Relaxed structures from a DFT study of CHNH2 adsorbed on Ni(111)

They can include metastable forms and reference structures, such as a clean host or a free molecule. Learned potentials proposed many of the starting structures, and made any amorphous part.

A slab (CH3NNi64, net moment 38.1 μB), relaxed in rev-vdW-DF2 with the first 32 atoms held:
69
Lattice="9.8909 0 0 -4.9455 8.5658 0 0 0 22.5" pbc="T T F"
Ni 0 0 6
Ni 2.473 0 6
Ni 4.946 0 6
Ni 7.418 0 6
Ni -1.236 2.141 6
Ni 1.236 2.141 6
Ni 3.709 2.141 6
Ni 6.182 2.141 6
Ni -2.473 4.283 6
Ni 0 4.283 6
Ni 2.473 4.283 6
Ni 4.946 4.283 6
Ni -3.709 6.424 6
Ni -1.236 6.424 6
Ni 1.236 6.424 6
Ni 3.709 6.424 6
Ni 0 1.428 8.019
Ni 2.473 1.428 8.019
Ni 4.946 1.428 8.019
Ni 7.418 1.428 8.019
Ni -1.236 3.569 8.019
Ni 1.236 3.569 8.019
Ni 3.709 3.569 8.019
Ni 6.182 3.569 8.019
Ni -2.473 5.71 8.019
Ni 0 5.71 8.019
Ni 2.473 5.71 8.019
Ni 4.946 5.71 8.019
Ni -3.709 7.852 8.019
Ni -1.236 7.852 8.019
Ni 1.236 7.852 8.019
Ni 3.709 7.852 8.019
Ni 1.238 0.705 10.048
Ni 3.703 0.708 10.041
Ni 6.185 0.715 10.026
Ni 0.002 2.85 10.025
Ni 2.478 2.849 10.025
Ni 4.947 2.855 10.034
Ni 7.418 2.852 10.026
Ni -1.236 4.994 10.027
Ni 1.241 4.994 10.031
Ni 3.718 4.995 10.025
Ni 6.184 5.005 10.041
Ni -2.475 7.139 10.034
Ni 0.002 7.14 10.027
Ni 2.479 7.139 10.025
Ni 4.954 7.141 10.048
Ni 8.672 0.704 10.052
Ni 4.951 0.001 12.025
Ni 7.396 0.001 12.021
Ni 3.707 2.132 12.03
Ni 6.177 2.144 12.03
Ni -1.248 2.16 12.021
Ni 1.245 2.172 12.006
Ni -2.47 4.277 12.025
Ni 0.007 4.28 12.028
Ni 2.481 4.279 12.029
Ni 4.952 4.29 12.03
Ni -1.194 6.4 12.012
Ni 1.242 6.42 12.028
Ni 3.688 6.402 12.006
Ni 9.84 0.029 12.132
Ni -3.685 6.42 12.126
Ni -2.457 8.547 12.125
C -3.304 7.618 13.537
N -4.508 8.315 14.017
H -2.653 7.246 14.348
H 0.638 0.603 14.549
H 4.742 7.715 14.548

A slab (CH3NNi64, net moment 38.1 μB), relaxed in rev-vdW-DF2 with the first 32 atoms held:
69
Lattice="9.8909 0 0 -4.9455 8.5658 0 0 0 22.5" pbc="T T F"
Ni 0 0 6
Ni 2.473 0 6
Ni 4.946 0 6
Ni 7.418 0 6
Ni -1.236 2.141 6
Ni 1.236 2.141 6
Ni 3.709 2.141 6
Ni 6.182 2.141 6
Ni -2.473 4.283 6
Ni 0 4.283 6
Ni 2.473 4.283 6
Ni 4.946 4.283 6
Ni -3.709 6.424 6
Ni -1.236 6.424 6
Ni 1.236 6.424 6
Ni 3.709 6.424 6
Ni 0 1.428 8.019
Ni 2.473 1.428 8.019
Ni 4.946 1.428 8.019
Ni 7.418 1.428 8.019
Ni -1.236 3.569 8.019
Ni 1.236 3.569 8.019
Ni 3.709 3.569 8.019
Ni 6.182 3.569 8.019
Ni -2.473 5.71 8.019
Ni 0 5.71 8.019
Ni 2.473 5.71 8.019
Ni 4.946 5.71 8.019
Ni -3.709 7.852 8.019
Ni -1.236 7.852 8.019
Ni 1.236 7.852 8.019
Ni 3.709 7.852 8.019
Ni 1.245 0.717 10.048
Ni 3.707 0.715 10.034
Ni 6.184 0.715 10.027
Ni 8.66 0.715 10.025
Ni 2.474 2.846 10.048
Ni 4.94 2.849 10.04
Ni 7.421 2.856 10.026
Ni -1.236 4.994 10.026
Ni 1.238 4.991 10.025
Ni 3.715 4.99 10.025
Ni 6.183 4.996 10.034
Ni -2.47 7.146 10.04
Ni 0 7.135 10.027
Ni 2.477 7.135 10.031
Ni 4.954 7.136 10.025
Ni 0.017 2.845 10.052
Ni 6.187 2.142 12.025
Ni 8.632 2.142 12.021
Ni -0.012 4.302 12.021
Ni 2.481 4.313 12.006
Ni 4.942 4.273 12.03
Ni 7.413 4.285 12.03
Ni -3.703 6.431 12.03
Ni -1.235 6.419 12.025
Ni 1.243 6.422 12.028
Ni 3.716 6.42 12.029
Ni 0.041 8.541 12.013
Ni 4.923 8.543 12.006
Ni 2.478 8.561 12.028
Ni 3.725 2.123 12.125
Ni 1.185 2.171 12.133
Ni -2.45 8.56 12.125
C 2.875 1.194 13.535
N 1.671 1.888 14.016
H 3.524 0.817 14.347
H 1.03 1.286 14.546
H 1.869 2.741 14.551

A slab (CH3NNi64, net moment 38.4 μB), relaxed in rev-vdW-DF2 with the first 32 atoms held:
69
Lattice="9.8909 0 0 -4.9455 8.5658 0 0 0 22.5" pbc="T T F"
Ni 0 0 6
Ni 2.473 0 6
Ni 4.946 0 6
Ni 7.418 0 6
Ni -1.236 2.141 6
Ni 1.236 2.141 6
Ni 3.709 2.141 6
Ni 6.182 2.141 6
Ni -2.473 4.283 6
Ni 0 4.283 6
Ni 2.473 4.283 6
Ni 4.946 4.283 6
Ni -3.709 6.424 6
Ni -1.236 6.424 6
Ni 1.236 6.424 6
Ni 3.709 6.424 6
Ni 0 1.428 8.019
Ni 2.473 1.428 8.019
Ni 4.946 1.428 8.019
Ni 7.418 1.428 8.019
Ni -1.236 3.569 8.019
Ni 1.236 3.569 8.019
Ni 3.709 3.569 8.019
Ni 6.182 3.569 8.019
Ni -2.473 5.71 8.019
Ni 0 5.71 8.019
Ni 2.473 5.71 8.019
Ni 4.946 5.71 8.019
Ni -3.709 7.852 8.019
Ni -1.236 7.852 8.019
Ni 1.236 7.852 8.019
Ni 3.709 7.852 8.019
Ni 1.236 0.715 10.03
Ni 6.187 0.708 10.038
Ni 8.647 0.707 10.04
Ni 0 2.855 10.03
Ni 2.471 2.854 10.029
Ni 4.946 2.851 10.029
Ni 7.422 2.851 10.027
Ni -1.231 4.995 10.026
Ni 1.238 5.006 10.039
Ni 3.709 4.992 10.024
Ni 6.184 4.995 10.031
Ni -2.469 7.14 10.029
Ni 0.007 7.136 10.037
Ni 2.474 7.137 10.032
Ni 4.949 7.14 10.024
Ni 3.724 0.705 10.057
Ni 2.449 0.003 12.028
Ni 1.229 2.146 12.031
Ni 8.65 2.137 12.026
Ni 3.694 2.16 12.028
Ni 6.184 2.179 12.017
Ni -2.471 4.282 12.028
Ni 0.001 4.288 12.026
Ni 2.471 4.287 12.026
Ni 4.944 4.285 12.03
Ni -1.268 6.404 12.016
Ni 3.739 6.406 12.007
Ni 6.179 6.424 12.03
Ni 4.94 8.565 12.027
Ni 4.915 0.018 12.092
Ni 1.242 6.429 12.106
Ni 2.47 8.557 12.107
C 1.263 7.831 13.46
H 0.276 8.389 13.759
H 2.701 7.014 14.694
N 1.819 7.519 14.664
H 1.382 7.769 15.548

A slab (CH3NNi64, net moment 38.4 μB), relaxed in rev-vdW-DF2 with the first 32 atoms held:
69
Lattice="9.8909 0 0 -4.9455 8.5658 0 0 0 22.5" pbc="T T F"
Ni 0 0 6
Ni 2.473 0 6
Ni 4.946 0 6
Ni 7.418 0 6
Ni -1.236 2.141 6
Ni 1.236 2.141 6
Ni 3.709 2.141 6
Ni 6.182 2.141 6
Ni -2.473 4.283 6
Ni 0 4.283 6
Ni 2.473 4.283 6
Ni 4.946 4.283 6
Ni -3.709 6.424 6
Ni -1.236 6.424 6
Ni 1.236 6.424 6
Ni 3.709 6.424 6
Ni 0 1.428 8.019
Ni 2.473 1.428 8.019
Ni 4.946 1.428 8.019
Ni 7.418 1.428 8.019
Ni -1.236 3.569 8.019
Ni 1.236 3.569 8.019
Ni 3.709 3.569 8.019
Ni 6.182 3.569 8.019
Ni -2.473 5.71 8.019
Ni 0 5.71 8.019
Ni 2.473 5.71 8.019
Ni 4.946 5.71 8.019
Ni -3.709 7.852 8.019
Ni -1.236 7.852 8.019
Ni 1.236 7.852 8.019
Ni 3.709 7.852 8.019
Ni 1.243 0.711 10.035
Ni 3.713 0.707 10.031
Ni 6.188 0.71 10.029
Ni 8.66 0.714 10.023
Ni 0.005 2.863 10.039
Ni 2.476 2.852 10.03
Ni 4.951 2.852 10.029
Ni 7.425 2.865 10.048
Ni -1.232 4.993 10.038
Ni 1.236 4.99 10.033
Ni 3.715 4.994 10.029
Ni 6.199 4.988 10.048
Ni -2.46 7.128 10.04
Ni -0.001 7.13 10.034
Ni 2.477 7.134 10.023
Ni 4.954 7.134 10.022
Ni 4.951 0.001 12.026
Ni 1.241 2.142 12.034
Ni 3.709 2.132 12.03
Ni 6.174 2.119 12.023
Ni 8.671 2.107 12.005
Ni 2.485 4.274 12.029
Ni 4.928 4.276 12.023
Ni 1.272 6.436 12.007
Ni 3.716 6.423 12.026
Ni 6.165 6.443 12.007
Ni -4.94 8.561 12.029
Ni -2.464 8.556 12.034
Ni 2.481 8.561 12.026
Ni 0.018 4.287 12.118
Ni 7.374 4.252 12.133
Ni -1.217 6.42 12.121
C -0.805 5.229 13.535
N -2.006 4.525 14.013
H -0.162 5.614 14.346
H -1.802 3.664 14.532
H -2.645 5.117 14.558

A slab (CH3NNi64, net moment 38.6 μB), relaxed in rev-vdW-DF2 with the first 32 atoms held:
69
Lattice="9.8909 0 0 -4.9455 8.5658 0 0 0 22.5" pbc="T T F"
Ni 0 0 6
Ni 2.473 0 6
Ni 4.946 0 6
Ni 7.418 0 6
Ni -1.236 2.141 6
Ni 1.236 2.141 6
Ni 3.709 2.141 6
Ni 6.182 2.141 6
Ni -2.473 4.283 6
Ni 0 4.283 6
Ni 2.473 4.283 6
Ni 4.946 4.283 6
Ni -3.709 6.424 6
Ni -1.236 6.424 6
Ni 1.236 6.424 6
Ni 3.709 6.424 6
Ni 0 1.428 8.019
Ni 2.473 1.428 8.019
Ni 4.946 1.428 8.019
Ni 7.418 1.428 8.019
Ni -1.236 3.569 8.019
Ni 1.236 3.569 8.019
Ni 3.709 3.569 8.019
Ni 6.182 3.569 8.019
Ni -2.473 5.71 8.019
Ni 0 5.71 8.019
Ni 2.473 5.71 8.019
Ni 4.946 5.71 8.019
Ni -3.709 7.852 8.019
Ni -1.236 7.852 8.019
Ni 1.236 7.852 8.019
Ni 3.709 7.852 8.019
Ni 1.241 0.713 10.021
Ni 3.712 0.714 10.029
Ni 6.187 0.714 10.031
Ni 8.661 0.714 10.029
Ni 0.006 2.862 10.032
Ni 2.478 2.862 10.032
Ni 4.949 2.856 10.03
Ni 7.425 2.856 10.031
Ni -1.223 4.992 10.042
Ni 1.241 4.993 10.026
Ni 3.705 4.991 10.042
Ni 6.187 4.996 10.033
Ni -2.466 7.136 10.025
Ni 0.011 7.135 10.044
Ni 2.469 7.133 10.046
Ni 4.947 7.136 10.026
Ni 0.007 0.003 12.028
Ni 2.477 0.002 12.027
Ni 4.946 0.018 12.025
Ni 7.431 0.018 12.025
Ni -1.23 2.145 12.026
Ni 1.244 2.111 12.002
Ni 3.716 2.145 12.027
Ni 6.188 2.147 12.032
Ni -2.465 4.281 12.031
Ni 4.95 4.279 12.03
Ni -3.704 6.425 12.027
Ni -1.267 6.438 12.017
Ni 3.75 6.436 12.019
Ni 0.012 4.281 12.111
Ni 2.474 4.283 12.11
Ni 1.242 6.446 12.083
C 1.242 4.968 13.47
H 1.227 6.094 13.774
H 1.259 3.299 14.683
N 1.248 4.317 14.665
H 1.231 4.809 15.556
